Relaxed point defects in In4GeSe4 (Pa-3)

Each is one defect in a periodic cell, named by the atoms that it adds and removes. Nearby atoms may have rearranged, and its site needn't be the most stable one. Unless it was free, the lattice is the bulk crystal's, which may come from another functional.

Ga in place of one Ge atom (GaGe7In32Se32, charge +1), relaxed in r2SCAN:
72
Lattice="12.6857 0 0 0 12.6857 0 0 0 12.6857" pbc="T T T"
In 11.939 3.013 0.398
In 7.06 9.211 0.504
Ga 1.697 2.161 0.638
In 9.881 12.215 0.674
In 9.083 5.855 0.762
Se 9.5 2.161 0.942
Se 11.649 5.546 0.955
Se 9.549 8.506 0.964
Se 7.315 11.775 0.973
Ge 5.106 7.6 1.308
Se 1.058 9.204 2.002
Se 5.53 3.105 2.136
In 2.91 2.882 2.814
In 5.888 5.6 2.848
In 3.636 9.09 2.904
Se 2.148 5.49 3.129
Se 4.153 11.717 3.056
Se 8.511 5.442 3.311
In 0.225 11.16 3.289
Se 10.446 11.711 3.253
In 9.172 2.843 3.535
In 12.187 5.62 3.51
In 6.802 11.965 3.529
In 9.741 9.045 3.563
Se 11.758 3.112 4.185
Se 7.203 9.436 4.238
Ge 7.627 1.301 5.039
Ge 11.397 7.623 5.078
Se 3.093 2.114 5.364
Se 5.397 5.387 5.403
Se 3.289 8.487 5.491
In 2.83 5.836 5.634
Se 0.989 11.703 5.603
In 3.602 12.175 5.585
In 5.602 2.821 5.83
In 0.761 9.06 6.001
In 11.883 3.582 6.828
In 7.103 9.894 6.888
In 9.15 0.536 7.062
In 9.848 6.883 7.105
Se 11.703 1.013 7.249
Se 9.358 4.255 7.233
Se 7.281 7.331 7.324
Se 9.621 10.579 7.272
Ge 1.265 5.043 7.617
Ge 5.082 11.413 7.639
Se 5.376 3.275 8.469
Se 0.982 9.548 8.589
In 5.87 0.768 9.128
In 2.773 3.456 9.096
In 3.602 9.822 9.147
Se 2.119 0.885 9.226
In 0.504 7.007 9.207
Se 4.222 7.224 9.488
Se 8.495 0.977 9.573
Se 10.555 7.314 9.619
In 12.179 0.841 9.821
In 9.09 3.579 9.82
In 6.871 7.1 9.896
In 9.882 9.907 9.857
Se 11.676 3.369 10.427
Se 7.294 9.628 10.555
Ge 11.421 11.468 11.34
Ge 7.581 5.062 11.41
Se 5.452 0.93 11.679
Se 3.304 10.538 11.721
In 2.876 0.468 11.752
Se 2.99 4.102 11.781
Se 0.966 7.297 11.76
In 3.519 6.847 12.008
In 0.765 9.903 12.014
In 5.588 3.484 12.182

Ga in place of one Ge atom (GaGe7In32Se32, charge +3), relaxed in r2SCAN:
72
Lattice="12.6857 0 0 0 12.6857 0 0 0 12.6857" pbc="T T T"
In 7.109 9.168 0.437
Se 10.414 1.942 0.458
In 10.016 11.83 0.511
In 9.262 5.713 0.709
Se 7.405 11.782 0.791
Se 9.608 8.402 0.915
Se 11.858 5.26 0.989
Ge 5.04 7.702 1.217
Ga 1.979 0.482 1.552
In 12.6 2.807 1.801
Se 5.352 3.135 2.113
Se 0.87 9.228 2.103
In 3.46 9.173 2.742
In 2.802 3.052 2.805
In 5.769 5.692 2.775
In 0.354 11.679 2.929
Se 4.053 11.899 2.916
Se 2.136 5.591 3.123
Se 10.443 11.808 3.118
Se 8.425 5.598 3.24
In 6.882 12.111 3.318
In 12.166 5.933 3.49
In 9.725 9.207 3.481
Se 7.139 9.593 4.102
Se 11.62 3.351 4.289
In 8.941 3.33 4.435
Ge 7.465 1.279 5.131
Ge 11.32 7.832 5.066
Se 2.904 2.175 5.339
Se 5.394 5.378 5.351
Se 3.261 8.583 5.368
Se 0.845 11.758 5.467
In 3.423 12.208 5.52
In 2.867 5.946 5.638
In 5.408 2.812 5.836
In 0.736 9.198 5.883
In 7.037 9.915 6.768
In 12.084 3.581 6.964
In 9.816 6.917 7.016
In 9.13 0.462 7.06
Se 9.476 4.232 7.214
Se 7.257 7.338 7.224
Se 9.586 10.533 7.184
Se 11.69 1.042 7.36
Ge 4.99 11.414 7.529
Ge 1.376 5.151 7.673
Se 5.395 3.267 8.455
Se 0.941 9.616 8.495
In 5.775 0.718 9.072
In 3.545 9.828 9.07
In 2.853 3.614 9.203
In 0.496 7.126 9.163
Se 4.219 7.245 9.372
Se 2.078 1.046 9.464
Se 10.535 7.167 9.533
Se 8.408 0.836 9.551
In 9.872 9.74 9.742
In 8.854 3.417 9.797
In 6.852 7.109 9.804
In 12.163 0.588 9.893
Se 7.308 9.611 10.481
Se 11.304 2.834 11.118
Ge 11.52 11.122 11.215
Ge 7.592 5.094 11.389
Se 5.497 0.998 11.658
Se 0.945 7.206 11.72
Se 3.354 10.481 11.67
In 2.994 0.452 11.832
Se 3.05 4.216 11.783
In 3.527 6.861 11.896
In 5.559 3.563 12.137
In 0.859 9.76 12.15

Ga in place of one Ge atom (GaGe7In32Se32, atomic moments summing to 0.6 μB), loosely relaxed in r2SCAN:
72
Lattice="12.6857 0 0 0 12.6857 0 0 0 12.6857" pbc="T T T"
In 11.951 2.855 0.525
In 7.077 9.169 0.521
In 9.116 5.824 0.752
In 9.889 12.18 0.77
Se 9.412 2.13 0.945
Se 11.684 5.426 0.955
Se 9.577 8.459 0.962
Se 7.31 11.735 0.954
Ga 1.204 1.2 1.195
Ge 5.052 7.625 1.267
Se 5.354 3.068 2.095
Se 0.946 9.39 2.133
In 2.76 2.783 2.788
In 5.783 5.587 2.789
In 3.523 9.134 2.799
In 0.53 11.935 2.83
Se 2.092 5.376 3.064
Se 4.224 11.714 3.084
Se 8.421 5.363 3.254
Se 10.545 11.71 3.283
In 9.136 2.786 3.525
In 12.137 5.604 3.52
In 9.87 9.139 3.543
In 6.866 11.913 3.525
Se 11.709 3.095 4.219
Se 7.289 9.408 4.23
Ge 7.624 1.257 5.053
Ge 11.394 7.621 5.068
Se 3.069 2.1 5.371
Se 5.363 5.365 5.363
Se 3.258 8.431 5.377
Se 0.952 11.698 5.409
In 2.787 5.796 5.585
In 3.521 12.143 5.594
In 5.593 2.792 5.789
In 0.751 9.133 5.83
In 11.912 3.528 6.862
In 7.087 9.867 6.87
In 9.153 0.511 7.088
In 9.869 6.867 7.097
Se 11.721 0.958 7.301
Se 9.401 4.229 7.29
Se 7.291 7.294 7.297
Se 9.601 10.559 7.313
Ge 1.26 5.053 7.616
Ge 5.06 11.401 7.618
Se 5.376 3.253 8.428
Se 0.958 9.586 8.466
In 5.823 0.751 9.134
In 2.796 3.53 9.128
In 3.542 9.87 9.138
In 0.518 7.08 9.158
Se 2.135 0.95 9.372
Se 4.234 7.29 9.408
Se 8.461 0.959 9.594
Se 10.562 7.31 9.609
In 12.19 0.781 9.877
In 9.142 3.541 9.869
In 6.872 7.091 9.871
In 9.906 9.902 9.903
Se 11.718 3.295 10.545
Se 7.313 9.602 10.565
Ge 7.613 5.054 11.395
Ge 11.446 11.437 11.432
Se 5.39 0.945 11.695
Se 3.092 4.225 11.708
Se 0.964 7.291 11.724
Se 3.287 10.539 11.71
In 2.807 0.514 11.918
In 3.534 6.866 11.916
In 5.594 3.506 12.137
In 0.778 9.869 12.184

Ga in place of one Ge atom (GaGe7In32Se32, charge +2, atomic moments summing to 0.6 μB), relaxed in r2SCAN:
72
Lattice="12.6857 0 0 0 12.6857 0 0 0 12.6857" pbc="T T T"
Ga 1.786 2.278 0.495
In 11.949 3.122 0.462
In 7.067 9.231 0.493
In 9.893 12.198 0.674
In 9.066 5.872 0.766
Se 9.564 2.159 0.958
Se 11.648 5.626 0.996
Se 9.549 8.511 0.971
Se 7.325 11.79 0.97
Ge 5.111 7.632 1.307
Se 1.051 9.189 2.008
Se 5.445 3.094 2.091
In 5.854 5.606 2.824
In 2.892 2.995 2.883
In 3.631 9.119 2.896
Se 4.147 11.741 3.047
Se 2.11 5.525 3.111
Se 8.471 5.404 3.292
In 0.206 11.138 3.296
Se 10.437 11.717 3.26
In 9.183 2.821 3.546
In 6.801 11.958 3.523
In 12.137 5.66 3.565
In 9.717 9.063 3.57
Se 11.767 3.127 4.178
Se 7.177 9.428 4.229
Ge 7.63 1.283 5.039
Ge 11.364 7.665 5.113
Se 3.067 2.111 5.358
Se 5.375 5.384 5.377
Se 3.261 8.486 5.477
In 2.819 5.843 5.645
Se 0.986 11.718 5.596
In 3.6 12.152 5.583
In 5.609 2.82 5.805
In 0.745 9.084 6.018
In 11.896 3.567 6.821
In 7.099 9.868 6.877
In 9.16 0.518 7.063
In 9.839 6.873 7.127
Se 11.715 1.005 7.258
Se 9.383 4.241 7.259
Se 7.27 7.304 7.307
Se 9.616 10.564 7.265
Ge 1.254 5.041 7.616
Ge 5.092 11.402 7.636
Se 5.375 3.261 8.438
Se 0.977 9.552 8.6
In 2.773 3.434 9.049
In 5.898 0.761 9.104
In 3.598 9.828 9.146
Se 2.133 0.864 9.231
In 0.501 7.009 9.204
Se 4.225 7.23 9.476
Se 8.519 0.97 9.574
Se 10.553 7.301 9.635
In 12.191 0.801 9.824
In 9.141 3.562 9.841
In 9.876 9.893 9.849
In 6.874 7.097 9.878
Se 11.748 3.337 10.475
Se 7.291 9.623 10.545
Ge 11.416 11.444 11.339
Ge 7.615 5.064 11.392
In 2.954 0.45 11.734
Se 5.507 0.932 11.661
Se 3.026 4.138 11.722
Se 3.296 10.524 11.736
Se 0.974 7.282 11.755
In 3.533 6.921 11.997
In 0.749 9.884 12.029
In 5.61 3.493 12.116

Ga in place of one Ge atom (GaGe15In64Se64, charge -1), relaxed in r2SCAN:
144
Lattice="12.6857 12.6857 0 12.6857 0 -12.6857 0 12.6857 -12.6857" pbc="T T T"
Ga 13.937 13.939 -24.124
In 13.218 11.944 -22.588
In 15.449 15.45 -22.612
In 18.504 18.266 -22.565
Se 10.552 11.709 -22.075
Se 21.155 18.082 -22.103
In 22.562 21.828 -21.828
Se 11.718 15.771 -21.147
Se 19.969 22.083 -21.148
Ge 24.094 20.307 -20.305
Se 13.643 11.703 -19.987
Se 15.771 14.806 -19.971
Se 18.074 18.073 -19.989
Se 15.956 21.152 -19.98
In 16.2 12.174 -19.785
In 15.496 18.5 -19.796
In 13.444 9.15 -19.559
In 18.265 15.495 -19.559
In 11.935 16.23 -18.516
In 19.78 22.566 -18.512
In 9.158 13.213 -18.287
In 22.566 19.546 -18.277
Se 9.607 10.568 -18.071
Se 11.73 13.657 -18.076
Se 22.088 16.909 -18.092
Se 19.998 19.997 -18.059
Ge 17.746 11.418 -17.762
Ge 13.968 17.757 -17.758
Ge 17.753 24.095 -17.747
Se 13.65 9.596 -16.909
Se 18.08 15.958 -16.907
In 13.214 7.086 -16.216
In 16.235 9.889 -16.235
In 5.816 13.447 -16.221
In 18.502 13.44 -16.223
In 15.491 16.23 -16.238
In 13.214 19.784 -16.222
In 16.233 22.56 -16.228
Se 14.801 13.645 -15.954
Se 16.911 19.967 -15.969
Se 10.57 7.299 -15.762
Se 8.467 13.646 -15.775
Se 21.14 13.649 -15.762
Se 10.575 19.994 -15.758
In 9.888 9.885 -15.487
In 12.159 13.439 -15.503
In 9.137 16.232 -15.482
In 21.828 16.233 -15.499
In 19.547 19.779 -15.491
Se 11.709 3.3 -14.823
Se 7.305 9.608 -14.804
Se 20.003 9.612 -14.802
Se 11.725 15.95 -14.803
Ge 11.41 11.411 -13.963
Ge 7.609 17.744 -13.956
Ge 20.308 17.751 -13.962
Se 15.773 4.231 -13.656
Se 3.296 10.551 -13.663
Se 5.383 13.639 -13.667
Se 15.765 16.92 -13.651
Se 13.645 19.998 -13.655
Se 13.656 7.298 -13.646
Se 15.948 10.569 -13.648
Se 18.063 13.648 -13.647
In 16.23 6.861 -13.439
In 2.782 13.221 -13.438
In 15.491 13.211 -13.443
In 16.216 19.57 -13.449
In 13.438 9.869 -13.215
In 5.591 16.197 -13.201
In 18.276 16.221 -13.214
In 13.472 22.578 -13.18
In 11.946 2.793 -12.158
In 7.086 9.163 -12.158
In 19.787 9.155 -12.161
In 11.933 15.494 -12.162
In 9.151 5.815 -11.928
In 9.873 12.156 -11.932
In 22.586 12.196 -11.903
In 9.15 18.499 -11.935
Se 11.705 5.388 -11.73
Se 9.595 8.465 -11.724
Se 7.299 11.734 -11.719
Se 20.003 11.722 -11.734
Se 9.424 14.8 -11.726
Se 22.063 14.826 -11.743
Se 11.726 18.063 -11.72
Se 9.61 21.134 -11.725
Ge 5.059 7.625 -11.411
Ge 17.76 7.619 -11.408
Ge 13.962 13.959 -11.41
Se 13.647 9.42 -10.572
Se 5.402 15.771 -10.568
Se 18.064 15.762 -10.571
Se 13.637 22.058 -10.552
In 5.816 5.592 -9.884
In 3.529 9.142 -9.883
In 16.232 9.134 -9.883
In 13.211 11.929 -9.877
In 15.483 15.485 -9.888
Se 14.807 5.408 -9.606
Se 4.226 11.719 -9.605
Se 16.92 11.722 -9.613
Se 14.801 18.068 -9.613
Se 8.45 5.389 -9.415
Se 10.571 11.725 -9.419
In 9.144 2.801 -9.164
In 12.175 5.588 -9.172
In 19.572 11.919 -9.162
In 9.891 9.137 -9.139
In 6.858 11.93 -9.144
In 9.133 15.491 -9.142
In 12.16 18.274 -9.148
Se 11.721 15.762 -8.454
Se 7.313 9.419 -8.447
Ge 7.625 1.274 -7.635
Ge 11.415 7.606 -7.625
Ge 7.615 13.964 -7.618
Se 5.378 5.376 -7.313
Se 3.272 8.449 -7.296
Se 13.654 11.72 -7.306
Se 15.767 14.801 -7.308
In 2.807 5.814 -7.097
In 16.228 12.159 -7.099
In 5.596 2.804 -6.875
In 13.437 9.145 -6.87
In 7.098 9.884 -5.806
In 11.924 16.216 -5.804
In 9.883 6.879 -5.585
In 9.149 13.212 -5.587
Se 9.424 4.237 -5.376
Se 7.308 7.308 -5.376
Se 9.609 10.573 -5.374
Se 11.717 13.645 -5.378
Ge 1.279 5.058 -5.066
Se 5.393 3.276 -4.241
Se 13.652 9.608 -4.234
In 2.805 3.527 -3.547
Se 4.24 7.31 -3.264
Se 14.826 13.633 -3.325
In 6.881 7.099 -2.803
In 9.912 9.905 -2.781
In 12.197 13.472 -2.796
Ge 11.435 11.435 -1.257

Cd in place of one In atom (CdGe8In31Se32, charge +1), loosely relaxed in r2SCAN:
72
Lattice="12.6857 0 0 0 12.6857 0 0 0 12.6857" pbc="T T T"
In 11.877 2.812 0.486
In 7.079 9.173 0.56
In 9.132 5.843 0.703
In 9.866 12.165 0.773
Se 9.363 2.113 0.894
Se 11.679 5.373 0.94
Se 9.597 8.481 0.963
Se 7.288 11.736 0.983
Ge 1.232 1.318 1.272
Ge 5.058 7.646 1.287
Se 5.319 3.116 2.11
Se 0.949 9.504 2.269
In 2.711 2.966 2.699
In 5.861 5.613 2.766
In 3.552 9.203 2.819
Se 2.07 5.527 2.918
In 0.502 12.036 2.869
Se 8.476 5.381 3.217
Se 4.206 11.812 3.179
Se 10.546 11.756 3.3
In 9.082 2.786 3.473
In 12.11 5.609 3.515
In 9.879 9.164 3.548
In 6.859 11.932 3.547
Se 11.684 3.043 4.077
Se 7.288 9.418 4.229
Ge 7.597 1.274 5.059
Ge 11.393 7.64 5.085
Se 5.468 5.398 5.332
Se 2.943 2.283 5.434
In 2.922 5.887 5.383
Se 3.253 8.492 5.427
Se 0.976 11.787 5.42
In 3.536 12.062 5.72
In 5.583 2.832 5.812
In 0.719 9.195 5.832
In 11.956 3.274 6.702
Ge 1.795 4.06 6.905
In 7.072 9.819 6.864
In 9.076 0.49 7.123
In 9.884 6.901 7.128
Se 11.655 0.786 7.324
Se 9.594 4.23 7.299
Se 7.289 7.255 7.313
Se 9.554 10.536 7.348
Ge 5.12 11.395 7.722
Se 1.021 9.917 8.405
Se 5.538 3.221 8.457
In 5.905 0.727 9.225
In 2.97 3.378 9.161
In 3.551 9.924 9.24
Se 4.158 7.32 9.389
Se 2.131 0.86 9.464
Cd 0.19 7.86 9.626
Se 8.518 0.952 9.666
Se 10.367 7.306 9.689
In 12.154 0.713 9.903
In 9.196 3.555 9.884
In 6.809 7.125 9.875
In 9.752 9.921 9.955
Se 11.776 3.253 10.531
Se 7.182 9.644 10.603
Ge 7.607 5.082 11.366
Ge 11.403 11.374 11.448
Se 3.075 4.256 11.644
Se 5.369 0.982 11.766
Se 3.262 10.559 11.836
In 3.557 6.922 11.911
In 2.805 0.507 11.983
Se 1 7.3 11.971
In 5.587 3.553 12.147
In 0.748 9.883 12.339

Cd in place of one In atom (CdGe8In31Se32, charge +3), relaxed in r2SCAN:
72
Lattice="12.6857 0 0 0 12.6857 0 0 0 12.6857" pbc="T T T"
In 12.087 2.78 0.316
In 9.104 6.024 0.513
In 7.033 9.275 0.528
Se 9.525 2.299 0.825
Se 11.897 5.596 0.768
In 9.859 12.301 0.752
Se 9.582 8.601 0.92
Se 7.3 11.832 0.99
Ge 1.342 1.29 1.332
Ge 5.069 7.699 1.382
Se 5.429 3.125 2.121
Se 0.902 9.532 2.354
In 2.823 2.971 2.718
In 5.99 5.635 2.747
Se 2.206 5.552 2.936
In 3.521 9.228 2.897
In 0.479 12.079 2.984
Se 8.655 5.456 3.065
Se 4.194 11.829 3.197
Se 10.524 11.843 3.277
In 9.146 2.846 3.431
In 9.855 9.243 3.541
In 6.854 11.966 3.55
In 12.294 5.782 3.562
Se 11.764 3.195 3.922
Se 7.261 9.439 4.194
Ge 7.641 1.317 5.011
Ge 11.351 7.733 5.115
Se 5.592 5.38 5.298
Se 2.987 2.264 5.427
In 3.054 5.897 5.429
Se 3.253 8.503 5.5
Se 0.992 11.749 5.526
In 3.548 12.047 5.747
In 5.629 2.827 5.828
In 0.712 9.165 5.957
In 11.998 3.344 6.588
In 7.04 9.824 6.838
Ge 1.86 4.045 6.871
In 9.082 0.495 7.074
In 9.802 6.883 7.106
Se 11.65 0.857 7.226
Se 9.604 4.227 7.21
Se 7.201 7.273 7.323
Se 9.529 10.534 7.324
Ge 5.079 11.339 7.761
Se 5.545 3.2 8.48
Se 0.923 9.719 8.573
In 5.912 0.691 9.2
In 2.969 3.316 9.152
In 3.488 9.858 9.275
Se 2.148 0.782 9.476
Se 3.973 7.234 9.528
Se 8.537 0.934 9.626
Se 10.215 7.274 9.705
In 12.182 0.688 9.794
In 9.215 3.531 9.787
Cd 0.049 7.667 9.802
In 6.68 7.079 9.866
In 9.621 9.908 9.917
Se 11.825 3.266 10.414
Se 7.053 9.619 10.576
Ge 7.587 5.018 11.264
Ge 11.255 11.418 11.372
Se 5.348 0.866 11.736
Se 3.079 4.112 11.691
Se 3.079 10.354 11.887
In 2.799 0.375 12
In 3.601 6.697 12.083
In 5.635 3.429 12.161
Se 0.752 7.089 12.285
In 0.512 9.969 12.482

Cd in place of one In atom (CdGe8In31Se32, charge -1), relaxed in r2SCAN:
72
Lattice="12.6857 0 0 0 12.6857 0 0 0 12.6857" pbc="T T T"
In 11.933 2.754 0.522
In 7.082 9.138 0.527
In 9.151 5.797 0.741
In 9.87 12.153 0.742
Se 11.709 5.349 0.939
Se 7.297 11.709 0.947
Se 9.398 2.103 0.95
Se 9.596 8.443 0.958
Ge 1.312 1.321 1.323
Ge 5.063 7.598 1.285
Se 5.447 3.066 2.099
Se 0.958 9.393 2.105
In 0.524 11.932 2.746
Cd 2.824 2.827 2.814
In 5.827 5.549 2.79
In 3.54 9.123 2.81
Se 2.106 5.452 3.056
Se 4.218 11.709 3.079
Se 10.561 11.706 3.246
Se 8.473 5.399 3.263
In 9.123 2.809 3.532
In 12.191 5.597 3.499
In 9.883 9.132 3.542
In 6.852 11.935 3.52
Se 11.709 3.088 4.207
Se 7.3 9.424 4.224
Ge 7.602 1.28 5.055
Ge 11.413 7.606 5.05
Se 0.943 11.708 5.341
Se 3.064 2.107 5.439
Se 5.379 5.365 5.365
Se 3.279 8.469 5.399
In 2.802 5.823 5.538
In 3.504 12.192 5.588
In 5.551 2.788 5.815
In 0.754 9.147 5.797
In 11.94 3.53 6.84
In 7.079 9.879 6.864
In 9.14 0.526 7.079
In 9.874 6.867 7.077
Se 11.715 0.956 7.285
Se 9.425 4.227 7.298
Se 7.3 7.305 7.299
Se 9.592 10.569 7.302
Ge 1.295 5.054 7.584
Ge 5.05 11.418 7.601
Se 0.964 9.59 8.446
Se 5.412 3.268 8.463
In 2.824 3.539 9.112
In 0.536 7.074 9.131
In 3.546 9.89 9.134
In 5.804 0.749 9.152
Se 2.115 0.96 9.398
Se 4.232 7.307 9.426
Se 8.451 0.957 9.597
Se 10.576 7.3 9.585
In 12.165 0.755 9.859
In 9.139 3.54 9.879
In 6.871 7.08 9.871
In 9.892 9.884 9.885
Se 11.715 3.258 10.557
Se 7.307 9.588 10.568
Ge 7.607 5.05 11.405
Ge 11.42 11.408 11.4
Se 5.343 0.946 11.712
Se 3.094 4.218 11.699
Se 0.963 7.286 11.705
Se 3.258 10.568 11.71
In 2.748 0.532 11.938
In 3.534 6.85 11.938
In 5.6 3.505 12.183
In 0.758 9.859 12.153

Cd in place of one In atom (CdGe8In31Se32, atomic moments summing to 0.6 μB), loosely relaxed in r2SCAN:
72
Lattice="12.6857 0 0 0 12.6857 0 0 0 12.6857" pbc="T T T"
In 11.95 2.831 0.518
In 7.084 9.157 0.525
In 9.144 5.824 0.744
In 9.879 12.169 0.743
Se 9.441 2.121 0.957
Se 11.714 5.399 0.954
Se 9.598 8.461 0.957
Se 7.31 11.729 0.951
Ge 1.275 1.274 1.267
Ge 5.065 7.612 1.286
Se 5.426 3.057 2.093
Se 0.964 9.429 2.119
Cd 2.828 2.833 2.83
In 5.814 5.559 2.786
In 3.547 9.136 2.816
In 0.531 11.942 2.818
Se 2.102 5.431 3.05
Se 4.226 11.72 3.087
Se 8.459 5.392 3.255
Se 10.568 11.731 3.253
In 9.144 2.813 3.54
In 12.184 5.615 3.523
In 9.887 9.148 3.539
In 6.863 11.943 3.523
Se 11.726 3.1 4.21
Se 7.307 9.436 4.224
Ge 7.62 1.285 5.057
Ge 11.403 7.625 5.061
Se 3.066 2.102 5.421
Se 5.373 5.369 5.362
Se 3.269 8.461 5.396
Se 0.961 11.722 5.386
In 2.795 5.819 5.553
In 3.534 12.184 5.6
In 5.57 2.795 5.808
In 0.754 9.151 5.821
In 11.948 3.526 6.849
In 7.085 9.867 6.866
In 9.146 0.518 7.088
In 9.874 6.866 7.087
Se 11.721 0.954 7.297
Se 9.435 4.227 7.3
Se 7.295 7.292 7.293
Se 9.599 10.563 7.306
Ge 1.29 5.061 7.602
Ge 5.062 11.404 7.618
Se 5.405 3.261 8.454
Se 0.957 9.6 8.463
In 5.823 0.749 9.145
In 2.822 3.549 9.129
In 0.528 7.084 9.144
In 3.54 9.886 9.143
Se 2.127 0.966 9.416
Se 4.233 7.307 9.432
Se 8.463 0.957 9.604
Se 10.57 7.305 9.599
In 12.177 0.757 9.867
In 9.153 3.539 9.877
In 6.872 7.085 9.869
In 9.893 9.888 9.887
Se 11.737 3.268 10.562
Se 7.31 9.596 10.568
Ge 7.624 5.055 11.395
Ge 11.427 11.418 11.411
Se 5.382 0.945 11.713
Se 3.108 4.22 11.715
Se 0.965 7.29 11.717
Se 3.26 10.562 11.726
In 2.809 0.519 11.93
In 3.537 6.855 11.941
In 5.618 3.51 12.174
In 0.754 9.86 12.167

Cd in place of one In atom (CdGe8In31Se32, charge +2, atomic moments summing to 0.7 μB), loosely relaxed in r2SCAN:
72
Lattice="12.6857 0 0 0 12.6857 0 0 0 12.6857" pbc="T T T"
In 11.961 2.797 0.422
In 7.053 9.224 0.542
In 9.115 5.908 0.624
In 9.863 12.214 0.762
Se 9.421 2.184 0.867
Se 11.722 5.422 0.895
Se 9.58 8.522 0.944
Se 7.291 11.785 0.984
Ge 1.278 1.31 1.299
Ge 5.056 7.679 1.339
Se 5.369 3.129 2.118
Se 0.929 9.527 2.317
In 2.764 2.968 2.713
In 5.909 5.633 2.771
Se 2.117 5.537 2.914
In 3.538 9.225 2.866
In 0.485 12.065 2.925
Se 8.545 5.407 3.16
Se 4.199 11.828 3.184
Se 10.531 11.799 3.293
In 9.104 2.802 3.457
In 12.178 5.685 3.526
In 9.858 9.205 3.54
In 6.853 11.951 3.545
Se 11.712 3.105 4.01
Se 7.268 9.433 4.216
Ge 7.609 1.291 5.048
Ge 11.367 7.686 5.089
Se 5.512 5.398 5.328
Se 2.961 2.282 5.433
In 2.967 5.894 5.39
Se 3.246 8.5 5.464
Se 0.984 11.783 5.472
In 3.544 12.068 5.729
In 5.599 2.838 5.823
In 0.708 9.194 5.876
In 11.969 3.299 6.652
Ge 1.813 4.064 6.895
In 7.058 9.822 6.855
In 9.07 0.488 7.112
In 9.852 6.892 7.12
Se 11.645 0.812 7.28
Se 9.595 4.227 7.262
Se 7.256 7.264 7.318
Se 9.545 10.531 7.338
Ge 5.104 11.379 7.737
Se 5.537 3.214 8.469
Se 0.979 9.841 8.475
In 5.903 0.716 9.224
In 2.967 3.362 9.161
In 3.527 9.906 9.256
Se 2.139 0.832 9.465
Se 4.074 7.293 9.459
Se 8.519 0.94 9.658
Se 10.31 7.29 9.693
Cd 0.134 7.796 9.717
In 9.206 3.538 9.843
In 12.17 0.696 9.852
In 6.746 7.11 9.87
In 9.703 9.91 9.939
Se 11.794 3.246 10.489
Se 7.133 9.636 10.589
Ge 7.601 5.057 11.315
Ge 11.347 11.385 11.417
Se 3.077 4.205 11.67
Se 5.357 0.943 11.763
Se 3.191 10.486 11.859
In 2.8 0.463 11.989
In 3.562 6.836 11.998
Se 0.933 7.256 12.093
In 5.605 3.512 12.16
In 0.655 9.913 12.407

One interstitial H atom (Ge8HIn32Se32, charge +1), loosely relaxed in r2SCAN:
73
Lattice="12.6857 0 0 0 12.6857 0 0 0 12.6857" pbc="T T T"
In 11.93 2.827 0.506
In 7.091 9.186 0.472
In 9.169 5.844 0.73
In 9.879 12.181 0.73
Se 9.417 2.136 0.936
Se 9.593 8.477 0.934
Se 7.308 11.743 0.92
Se 11.729 5.397 0.95
Ge 5.041 7.69 1.218
Ge 1.267 1.295 1.275
Se 5.387 3.126 2.133
Se 0.945 9.433 2.116
In 5.894 5.656 2.661
In 2.797 2.819 2.794
In 3.522 9.167 2.79
In 0.504 11.949 2.798
Se 2.136 5.411 3.098
Se 4.213 11.745 3.068
Se 10.549 11.736 3.247
Se 8.474 5.401 3.259
In 9.145 2.803 3.515
In 12.169 5.604 3.514
In 9.879 9.154 3.519
In 6.852 11.919 3.486
Se 11.722 3.097 4.207
Se 7.285 9.409 4.194
Ge 7.674 1.226 5.034
Ge 11.415 7.639 5.036
Se 5.267 5.277 5.257
Se 3.105 2.161 5.384
Se 3.274 8.491 5.387
Se 0.95 11.753 5.37
In 2.668 5.913 5.628
In 3.514 12.195 5.576
In 0.739 9.189 5.82
In 5.64 2.675 5.891
H 6.196 6.206 6.188
In 11.899 3.52 6.845
In 7.051 9.938 6.808
In 9.167 0.487 7.091
In 9.903 6.827 7.051
Se 11.726 0.952 7.298
Se 9.382 4.213 7.282
Se 7.306 7.337 7.307
Se 9.58 10.53 7.28
Ge 5.027 11.444 7.617
Ge 1.219 5.055 7.658
Se 5.391 3.286 8.469
Se 0.939 9.611 8.458
In 2.793 3.546 9.14
In 3.522 9.903 9.141
In 5.823 0.757 9.175
In 0.478 7.108 9.158
Se 2.123 0.968 9.417
Se 4.198 7.31 9.391
Se 8.46 0.953 9.595
Se 10.519 7.294 9.575
In 12.166 0.76 9.871
In 9.144 3.537 9.878
In 6.812 7.068 9.904
In 9.877 9.887 9.872
Se 11.726 3.277 10.55
Se 7.284 9.592 10.513
Ge 7.62 5.051 11.412
Ge 11.407 11.413 11.39
Se 5.368 0.975 11.739
Se 3.078 4.239 11.718
Se 0.937 7.314 11.719
Se 3.256 10.579 11.723
In 2.798 0.535 11.933
In 3.502 6.877 11.905
In 5.583 3.538 12.165
In 0.744 9.885 12.158
